Relaxed structures: Fd-3m YRh2(111) on Fm-3m Au(111)

4 cells of YRh2(111) on 13 of Au(111), with [01-1] along [3-41]; the film is strained by −0.9% and −0.9% in the plane and +1.0% along its normal. The learned potential PET-MAD placed the film on the substrate, for up to three pairs of terminations. DFT then relaxed up to 6 Å on each side of the interface, with the rest of the substrate held and the rest of the film rigid, and the same atoms of each slab alone.

The interface (65 Au, 48 Rh and 24 Y atoms), relaxed in r2SCAN+rVV10:
137
Lattice="-2.9074 10.0714 0 -7.2684 -7.5535 0 0 0 36" pbc="T T F"
Au -7.267 -5.878 6.551
Au -5.813 -3.36 6.551
Au -7.267 -0.842 6.551
Au -4.359 -0.842 6.551
Au -1.452 -0.842 6.551
Au -8.721 1.676 6.551
Au -5.813 1.676 6.551
Au -2.906 1.676 6.551
Au -7.267 4.194 6.551
Au -4.359 4.194 6.551
Au -1.452 4.194 6.551
Au -5.813 6.711 6.551
Au -2.906 6.711 6.551
Au -5.814 -5.04 8.979
Au -7.268 -2.522 8.979
Au -4.361 -2.522 8.979
Au -8.722 -0.004 8.979
Au -5.814 -0.004 8.979
Au -2.907 -0.004 8.979
Au -7.268 2.514 8.979
Au -4.361 2.514 8.979
Au -1.454 2.514 8.979
Au -5.814 5.032 8.979
Au -2.907 5.032 8.979
Au -4.361 7.549 8.979
Au -2.907 10.067 8.979
Au -7.268 -4.196 11.35
Au -4.361 -4.196 11.35
Au -8.722 -1.679 11.35
Au -5.815 -1.679 11.35
Au -2.907 -1.679 11.35
Au -7.268 0.839 11.35
Au -4.361 0.839 11.35
Au -1.454 0.839 11.35
Au -8.722 3.357 11.35
Au -5.815 3.357 11.35
Au -2.907 3.357 11.35
Au -4.361 5.875 11.35
Au -2.907 8.393 11.35
Au -6.01 -3.525 13.612
Au -4.379 -0.587 13.609
Au -5.569 6.605 13.618
Au -1.457 -0.856 13.742
Au -8.708 1.667 13.655
Au -2.795 1.718 13.739
Au -4.367 4.085 13.711
Au -1.528 4.243 13.709
Au -7.246 -0.866 13.764
Au -7.254 4.204 13.767
Au -7.294 -5.975 14.094
Au -5.857 1.75 14.097
Au -2.806 6.7 14.138
Au -4.357 -2.516 15.417
Au -7.651 0.614 16.217
Au -2.918 8.84 16.215
Au -8.338 3.145 16.268
Au -2.53 -0.572 16.417
Au -5.112 0.048 16.439
Au -1.451 3.773 16.418
Au -3.969 4.453 16.406
Au -6.188 -4.441 16.459
Au -6.906 -1.873 16.515
Au -3.299 1.94 16.465
Au -6.532 5.018 16.462
Au -4.713 6.97 16.525
Y -0.708 1.235 17.977
Y -5.853 2.514 17.978
Y -2.171 6.339 17.965
Y -4.365 -2.517 18.29
Rh -8.731 1.66 18.613
Rh -7.273 -3.392 18.749
Rh -3.641 0.398 18.738
Rh -5.088 5.435 18.75
Y -6.573 -0.39 19.343
Y -2.912 3.363 19.329
Y -8.011 4.578 19.343
Y -4.329 8.404 19.344
Rh -9.094 0.205 20.828
Rh -7.277 2.092 20.823
Rh -9.817 2.723 20.818
Rh -7.64 -4.832 20.884
Rh -5.832 -2.938 20.898
Rh -8.368 -2.311 20.859
Rh -3.998 -1.045 20.9
Rh -2.187 0.844 20.866
Rh -4.728 1.467 20.864
Rh -5.458 3.977 20.875
Rh -3.639 5.871 20.877
Rh -6.177 6.492 20.895
Y -6.55 -0.429 22.564
Y -2.914 3.346 22.559
Y -8.004 4.599 22.567
Y -4.364 8.382 22.566
Rh -4.365 -2.531 23.05
Rh -0.716 1.224 23.027
Rh -5.843 2.496 23.024
Rh -2.175 6.308 23.026
Y -7.273 -3.364 23.602
Y -3.638 0.413 23.602
Y -8.726 1.672 23.602
Y -5.092 5.449 23.602
Rh -6.557 -5.889 25.237
Rh -4.72 -3.975 25.242
Rh -2.923 -2.112 25.237
Rh -5.438 -1.489 25.241
Rh -8.011 -0.853 25.237
Rh -1.086 -0.198 25.242
Rh -6.174 1.061 25.242
Rh -1.804 2.288 25.241
Rh -4.376 2.924 25.237
Rh -6.892 3.547 25.241
Rh -2.54 4.838 25.242
Rh -3.257 7.324 25.241
Y -7.27 -3.366 26.896
Y -3.636 0.411 26.896
Y -8.724 1.67 26.896
Y -5.09 5.447 26.896
Rh -6.542 -0.426 27.351
Rh -2.908 3.351 27.351
Rh -7.996 4.61 27.351
Rh -4.361 8.386 27.351
Y -4.363 -2.529 28.245
Y -0.729 1.248 28.245
Y -5.817 2.507 28.245
Y -2.183 6.284 28.245
Rh -6.189 -4.409 29.446
Rh -6.909 -1.907 29.444
Rh -2.555 -0.632 29.446
Rh -7.643 0.627 29.446
Rh -3.275 1.87 29.444
Rh -8.363 3.128 29.444
Rh -4.009 4.403 29.446
Rh -4.729 6.905 29.444
Rh -5.08 -0.011 29.451
Rh -1.445 3.766 29.451
Rh -6.533 5.025 29.451
Rh -2.899 8.801 29.451

The strained slab of Fd-3m YRh2(111) alone (48 Rh and 24 Y atoms), relaxed in r2SCAN+rVV10:
72
Lattice="-2.9074 10.0714 0 -7.2684 -7.5535 0 0 0 25.6" pbc="T T F"
Y -4.37 -2.524 7.109
Y -0.736 1.253 7.109
Y -5.824 2.512 7.109
Y -2.19 6.289 7.109
Rh -7.275 -3.35 7.614
Rh -3.641 0.427 7.614
Rh -8.729 1.686 7.614
Rh -5.095 5.463 7.614
Y -6.549 -0.417 8.366
Y -2.914 3.36 8.366
Y -8.002 4.618 8.366
Y -4.368 8.395 8.366
Rh -7.638 -4.82 9.808
Rh -5.831 -2.943 9.814
Rh -8.362 -2.317 9.815
Rh -4.004 -1.043 9.808
Rh -9.092 0.216 9.808
Rh -2.196 0.834 9.814
Rh -4.728 1.46 9.815
Rh -7.284 2.093 9.814
Rh -9.816 2.719 9.815
Rh -5.457 3.992 9.808
Rh -3.65 5.87 9.814
Rh -6.182 6.496 9.815
Y -6.55 -0.418 11.546
Y -2.916 3.359 11.546
Y -8.003 4.618 11.546
Y -4.369 8.394 11.546
Rh -4.367 -2.507 11.965
Rh -0.733 1.269 11.965
Rh -5.821 2.528 11.965
Rh -2.186 6.305 11.965
Y -7.276 -3.348 12.55
Y -3.642 0.428 12.55
Y -8.729 1.687 12.55
Y -5.095 5.464 12.55
Rh -6.56 -5.873 14.185
Rh -4.723 -3.959 14.189
Rh -2.926 -2.096 14.185
Rh -5.441 -1.474 14.188
Rh -8.014 -0.837 14.185
Rh -1.089 -0.183 14.189
Rh -6.177 1.076 14.189
Rh -1.807 2.303 14.188
Rh -4.379 2.939 14.185
Rh -6.895 3.562 14.188
Rh -2.543 4.853 14.189
Rh -3.261 7.339 14.188
Y -7.274 -3.35 15.844
Y -3.639 0.426 15.844
Y -8.727 1.685 15.844
Y -5.093 5.462 15.844
Rh -6.545 -0.411 16.299
Rh -2.911 3.366 16.299
Rh -7.999 4.625 16.299
Rh -4.364 8.402 16.299
Y -4.367 -2.513 17.192
Y -0.732 1.263 17.192
Y -5.82 2.522 17.192
Y -2.186 6.299 17.192
Rh -6.192 -4.394 18.393
Rh -6.913 -1.892 18.392
Rh -2.558 -0.617 18.393
Rh -5.083 0.004 18.399
Rh -7.646 0.642 18.393
Rh -3.278 1.885 18.392
Rh -8.366 3.144 18.392
Rh -1.448 3.781 18.399
Rh -4.012 4.419 18.393
Rh -6.536 5.04 18.399
Rh -4.732 6.921 18.392
Rh -2.902 8.817 18.399

The interface (65 Au, 48 Rh and 24 Y atoms), relaxed in r2SCAN+rVV10:
137
Lattice="-2.9074 10.0714 0 -7.2684 -7.5535 0 0 0 38.4" pbc="T T F"
Au -7.267 -5.878 7.212
Au -5.813 -3.36 7.212
Au -7.267 -0.842 7.212
Au -4.359 -0.842 7.212
Au -1.452 -0.842 7.212
Au -8.721 1.676 7.212
Au -5.813 1.676 7.212
Au -2.906 1.676 7.212
Au -7.267 4.194 7.212
Au -4.359 4.194 7.212
Au -1.452 4.194 7.212
Au -5.813 6.711 7.212
Au -2.906 6.711 7.212
Au -5.814 -5.04 9.64
Au -7.268 -2.522 9.64
Au -4.361 -2.522 9.64
Au -8.722 -0.004 9.64
Au -5.814 -0.004 9.64
Au -2.907 -0.004 9.64
Au -7.268 2.514 9.64
Au -4.361 2.514 9.64
Au -1.454 2.514 9.64
Au -5.814 5.032 9.64
Au -2.907 5.032 9.64
Au -4.361 7.549 9.64
Au -2.907 10.067 9.64
Au -7.268 -4.196 12.011
Au -4.361 -4.196 12.011
Au -8.722 -1.679 12.011
Au -5.815 -1.679 12.011
Au -2.907 -1.679 12.011
Au -7.268 0.839 12.011
Au -4.361 0.839 12.011
Au -1.454 0.839 12.011
Au -8.722 3.357 12.011
Au -5.815 3.357 12.011
Au -2.907 3.357 12.011
Au -4.361 5.875 12.011
Au -2.907 8.393 12.011
Au -7.256 -5.865 14.418
Au -5.85 -3.332 14.35
Au -7.244 -0.869 14.367
Au -1.335 -0.889 14.367
Au -4.335 -0.802 14.371
Au -2.902 1.642 14.353
Au -8.685 1.698 14.356
Au -5.859 1.674 14.371
Au -1.552 4.14 14.368
Au -4.43 4.176 14.426
Au -7.25 4.328 14.36
Au -2.856 6.655 14.429
Au -5.783 6.797 14.422
Au -7.769 -2.489 16.732
Au -4.987 -2.056 16.741
Au -2.651 -0.394 16.721
Au -7.931 0.343 16.747
Au -4.442 1.765 16.735
Au -7.013 2.984 16.733
Au -5.921 -4.819 16.849
Au -1.587 2.375 16.864
Au -9.933 2.517 16.856
Au -3.257 4.669 16.927
Au -3.816 7.509 16.948
Au -5.999 5.58 16.951
Au -5.78 0.026 18.598
Rh -6.369 -2.952 18.955
Rh -2.971 1.01 18.957
Rh -8.095 1.986 18.959
Rh -4.345 5.905 19.048
Y -3.406 -2.053 19.18
Y -8.796 -1.006 19.177
Y -5.193 3.155 19.175
Y -7.261 -5.848 19.305
Rh -6.126 -1.443 21.023
Rh -4.368 0.482 21.033
Rh -6.905 1.043 21.025
Rh -5.416 -3.994 21.085
Rh -7.964 -3.326 21.06
Rh -1.81 -0.166 21.064
Rh -9.474 1.714 21.089
Rh -2.504 2.369 21.082
Rh -7.623 3.579 21.059
Rh -3.236 4.854 21.126
Rh -5.809 5.477 21.125
Rh -3.987 7.388 21.128
Y -7.253 -5.845 22.627
Y -3.636 -2.054 22.578
Y -8.688 -0.806 22.578
Y -5.078 2.947 22.573
Rh -5.808 0.021 23.244
Rh -2.15 3.806 23.265
Rh -7.261 5.037 23.264
Rh -3.636 8.852 23.267
Y -6.521 -2.911 23.737
Y -2.901 0.871 23.738
Y -7.982 2.116 23.739
Y -4.348 5.901 23.752
Rh -5.802 -5.43 25.404
Rh -3.984 -3.542 25.405
Rh -2.168 -1.653 25.404
Rh -4.712 -1.024 25.405
Rh -7.255 -0.394 25.404
Rh -0.35 0.235 25.405
Rh -5.438 1.494 25.405
Rh -1.078 2.753 25.405
Rh -3.621 3.382 25.404
Rh -6.166 4.012 25.405
Rh -1.804 5.27 25.405
Rh -2.531 7.788 25.405
Y -6.529 -2.911 27.026
Y -2.895 0.866 27.026
Y -7.982 2.125 27.026
Y -4.348 5.901 27.026
Rh -7.256 -5.848 27.651
Rh -3.622 -2.072 27.651
Rh -8.709 -0.813 27.651
Rh -5.075 2.964 27.651
Y -5.8 0.027 28.012
Y -2.166 3.804 28.012
Y -7.254 5.063 28.012
Y -3.62 8.84 28.012
Rh -6.876 -4.364 29.747
Rh -7.596 -1.883 29.741
Rh -3.242 -0.587 29.747
Rh -8.33 0.672 29.747
Rh -3.962 1.894 29.741
Rh -9.05 3.153 29.741
Rh -4.695 4.449 29.747
Rh -5.416 6.93 29.741
Rh -5.09 -2.502 29.751
Rh -1.456 1.274 29.751
Rh -6.544 2.533 29.751
Rh -2.91 6.31 29.751
Y -5.785 0.026 31.153
Y -2.151 3.803 31.153
Y -7.239 5.062 31.153
Y -3.605 8.838 31.153

The strained slab of Fd-3m YRh2(111) alone (48 Rh and 24 Y atoms), relaxed in r2SCAN+rVV10:
72
Lattice="-2.9074 10.0714 0 -7.2684 -7.5535 0 0 0 25.6" pbc="T T F"
Rh -6.534 -2.923 6.715
Rh -2.9 0.855 6.715
Rh -7.989 2.112 6.715
Rh -4.354 5.889 6.715
Y -7.262 -5.858 7.121
Y -3.626 -2.079 7.122
Y -8.714 -0.824 7.121
Y -5.083 2.957 7.122
Rh -5.441 -3.973 8.81
Rh -7.993 -3.335 8.811
Rh -6.168 -1.453 8.823
Rh -1.808 -0.196 8.811
Rh -4.36 0.443 8.81
Rh -6.896 1.062 8.811
Rh -9.448 1.701 8.81
Rh -2.534 2.324 8.823
Rh -7.622 3.582 8.823
Rh -3.26 4.841 8.811
Rh -5.813 5.476 8.811
Rh -3.989 7.36 8.823
Y -7.261 -5.858 10.402
Y -3.628 -2.082 10.402
Y -8.715 -0.822 10.402
Y -5.081 2.954 10.402
Rh -5.809 0.012 10.972
Rh -2.174 3.789 10.972
Rh -7.262 5.048 10.972
Rh -3.628 8.825 10.972
Y -6.535 -2.923 11.491
Y -2.901 0.854 11.491
Y -7.989 2.113 11.491
Y -4.354 5.89 11.491
Rh -5.808 -5.437 13.142
Rh -3.99 -3.549 13.143
Rh -2.173 -1.66 13.142
Rh -4.718 -1.031 13.143
Rh -7.261 -0.402 13.142
Rh -0.356 0.227 13.143
Rh -5.444 1.486 13.143
Rh -1.083 2.745 13.143
Rh -3.627 3.375 13.142
Rh -6.171 4.004 13.143
Rh -1.809 5.263 13.143
Rh -2.537 7.781 13.143
Y -6.535 -2.918 14.765
Y -2.9 0.858 14.765
Y -7.988 2.117 14.765
Y -4.354 5.894 14.765
Rh -7.261 -5.856 15.389
Rh -3.627 -2.079 15.389
Rh -8.715 -0.82 15.389
Rh -5.081 2.957 15.389
Y -5.806 0.02 15.75
Y -2.172 3.797 15.75
Y -7.26 5.056 15.75
Y -3.625 8.832 15.75
Rh -6.882 -4.371 17.485
Rh -5.096 -2.51 17.489
Rh -7.602 -1.89 17.479
Rh -3.248 -0.594 17.485
Rh -8.335 0.665 17.485
Rh -1.462 1.267 17.489
Rh -3.968 1.887 17.479
Rh -6.55 2.526 17.489
Rh -9.056 3.146 17.479
Rh -4.701 4.442 17.485
Rh -2.915 6.303 17.489
Rh -5.422 6.922 17.479
Y -5.791 0.019 18.891
Y -2.157 3.795 18.891
Y -7.245 5.054 18.891
Y -3.611 8.831 18.891

The interface (65 Au, 48 Rh and 24 Y atoms), relaxed in r2SCAN+rVV10:
137
Lattice="-2.9074 10.0714 0 -7.2684 -7.5535 0 0 0 38.4" pbc="T T F"
Au -7.267 -5.878 7.136
Au -5.813 -3.36 7.136
Au -7.267 -0.842 7.136
Au -4.359 -0.842 7.136
Au -1.452 -0.842 7.136
Au -8.721 1.676 7.136
Au -5.813 1.676 7.136
Au -2.906 1.676 7.136
Au -7.267 4.194 7.136
Au -4.359 4.194 7.136
Au -1.452 4.194 7.136
Au -5.813 6.711 7.136
Au -2.906 6.711 7.136
Au -5.814 -5.04 9.564
Au -7.268 -2.522 9.564
Au -4.361 -2.522 9.564
Au -8.722 -0.004 9.564
Au -5.814 -0.004 9.564
Au -2.907 -0.004 9.564
Au -7.268 2.514 9.564
Au -4.361 2.514 9.564
Au -1.454 2.514 9.564
Au -5.814 5.032 9.564
Au -2.907 5.032 9.564
Au -4.361 7.549 9.564
Au -2.907 10.067 9.564
Au -7.268 -4.196 11.935
Au -4.361 -4.196 11.935
Au -8.722 -1.679 11.935
Au -5.815 -1.679 11.935
Au -2.907 -1.679 11.935
Au -7.268 0.839 11.935
Au -4.361 0.839 11.935
Au -1.454 0.839 11.935
Au -8.722 3.357 11.935
Au -5.815 3.357 11.935
Au -2.907 3.357 11.935
Au -4.361 5.875 11.935
Au -2.907 8.393 11.935
Au -4.331 -0.942 14.247
Au -5.72 1.561 14.239
Au -7.379 4.253 14.242
Au -5.781 -3.343 14.339
Au -7.284 -0.732 14.333
Au -2.803 1.835 14.254
Au -4.53 4.191 14.251
Au -1.311 4.276 14.262
Au -5.708 6.706 14.35
Au -7.326 -5.935 14.363
Au -1.443 -0.822 14.425
Au -8.693 1.688 14.44
Au -2.909 6.677 14.434
Au -3.835 0.617 16.374
Au -6.374 2.987 16.383
Au -2.954 4.046 16.38
Au -6.059 -5.058 16.678
Au -4.182 -2.679 16.679
Au -7.093 -2.213 16.668
Au -9.001 -0.309 16.989
Au -9.787 2.448 17.001
Au -4.462 7.947 17.001
Au -4.369 2.556 18.214
Au -5.258 -0.546 18.294
Au -1.222 3.308 18.268
Au -6.596 4.829 18.292
Y -2.085 0.34 18.722
Y -7.426 1.639 18.737
Y -3.607 5.624 18.745
Y -5.8 -3.341 19.066
Rh -9.114 -0.203 20.528
Rh -4.776 1.068 20.486
Rh -9.792 2.317 20.512
Rh -2.873 2.909 20.478
Rh -5.425 3.632 20.495
Rh -4.361 8.02 20.531
Rh -7.597 -5.239 20.621
Rh -8.384 -2.73 20.616
Rh -4.006 -1.419 20.624
Rh -6.577 -0.835 20.624
Rh -7.962 4.199 20.64
Rh -6.175 6.138 20.61
Y -2.194 0.456 22.073
Y -7.246 1.696 22.081
Y -3.65 5.447 22.081
Y -5.817 -3.339 22.24
Rh -4.358 2.523 22.648
Rh -6.541 -6.332 22.701
Rh -2.878 -2.476 22.701
Rh -8.049 -1.237 22.702
Y -5.093 -0.392 23.245
Y -1.472 3.356 23.241
Y -6.531 4.617 23.246
Y -2.913 8.403 23.21
Rh -6.182 -4.813 24.852
Rh -4.365 -2.925 24.851
Rh -6.909 -2.295 24.852
Rh -2.548 -1.036 24.852
Rh -7.635 0.222 24.852
Rh -0.731 0.852 24.851
Rh -3.275 1.481 24.852
Rh -5.819 2.111 24.851
Rh -8.363 2.74 24.852
Rh -4.001 3.999 24.852
Rh -2.185 5.888 24.851
Rh -4.729 6.517 24.852
Y -5.092 -0.409 26.521
Y -1.458 3.368 26.521
Y -6.546 4.627 26.521
Y -2.912 8.404 26.521
Rh -5.818 -3.345 27.026
Rh -2.184 0.432 27.026
Rh -7.271 1.691 27.026
Rh -3.637 5.468 27.026
Y -6.546 -6.284 27.583
Y -2.911 -2.507 27.583
Y -7.999 -1.248 27.583
Y -4.365 2.529 27.583
Rh -4.733 -4.388 29.216
Rh -7.262 -3.777 29.213
Rh -5.465 -1.89 29.224
Rh -1.099 -0.611 29.216
Rh -3.628 0 29.213
Rh -6.186 0.648 29.216
Rh -8.716 1.259 29.213
Rh -1.831 1.887 29.224
Rh -6.919 3.146 29.224
Rh -2.552 4.425 29.216
Rh -5.082 5.035 29.213
Rh -3.285 6.923 29.224
Y -6.545 -6.287 30.842
Y -2.911 -2.51 30.842
Y -7.998 -1.251 30.842
Y -4.364 2.526 30.842
Rh -5.084 -0.405 31.284
Rh -1.45 3.372 31.284
Rh -6.537 4.631 31.284
Rh -2.903 8.408 31.284

The strained slab of Fd-3m YRh2(111) alone (48 Rh and 24 Y atoms), relaxed in r2SCAN+rVV10:
72
Lattice="-2.9074 10.0714 0 -7.2684 -7.5535 0 0 0 25.6" pbc="T T F"
Y -5.818 -3.352 6.715
Y -2.182 0.425 6.715
Y -7.269 1.683 6.715
Y -3.637 5.46 6.715
Rh -8.361 -2.726 8.147
Rh -4.729 1.053 8.146
Rh -9.815 2.309 8.147
Rh -6.184 6.089 8.147
Rh -7.648 -5.221 8.15
Rh -4.01 -1.44 8.151
Rh -6.526 -0.819 8.155
Rh -9.099 -0.185 8.15
Rh -2.895 2.96 8.155
Rh -5.467 3.595 8.151
Rh -7.983 4.218 8.154
Rh -4.346 7.993 8.155
Y -5.817 -3.336 9.831
Y -2.183 0.441 9.831
Y -7.271 1.7 9.83
Y -3.636 5.477 9.831
Rh -6.546 -6.281 10.264
Rh -2.912 -2.503 10.264
Rh -7.999 -1.245 10.264
Rh -4.366 2.533 10.264
Y -5.092 -0.406 10.869
Y -1.458 3.371 10.869
Y -6.546 4.63 10.869
Y -2.912 8.407 10.869
Rh -6.182 -4.809 12.456
Rh -4.365 -2.92 12.456
Rh -6.91 -2.291 12.456
Rh -2.548 -1.032 12.456
Rh -7.636 0.227 12.456
Rh -0.731 0.857 12.456
Rh -3.276 1.486 12.456
Rh -5.819 2.116 12.456
Rh -8.363 2.745 12.456
Rh -4.002 4.004 12.456
Rh -2.185 5.892 12.456
Rh -4.729 6.522 12.456
Y -5.093 -0.404 14.125
Y -1.458 3.372 14.125
Y -6.546 4.631 14.125
Y -2.912 8.408 14.125
Rh -5.818 -3.34 14.63
Rh -2.184 0.436 14.63
Rh -7.272 1.695 14.63
Rh -3.638 5.472 14.63
Y -6.546 -6.279 15.187
Y -2.912 -2.502 15.187
Y -8 -1.244 15.187
Y -4.365 2.533 15.187
Rh -4.733 -4.383 16.82
Rh -7.262 -3.772 16.817
Rh -5.466 -1.885 16.828
Rh -1.099 -0.606 16.82
Rh -3.628 0.004 16.817
Rh -6.187 0.652 16.82
Rh -8.716 1.263 16.817
Rh -1.831 1.892 16.828
Rh -6.919 3.151 16.828
Rh -2.553 4.429 16.82
Rh -5.082 5.04 16.817
Rh -3.285 6.927 16.828
Y -6.545 -6.282 18.446
Y -2.911 -2.505 18.446
Y -7.999 -1.247 18.446
Y -4.365 2.53 18.446
Rh -5.084 -0.4 18.889
Rh -1.45 3.377 18.889
Rh -6.538 4.635 18.889
Rh -2.904 8.412 18.889
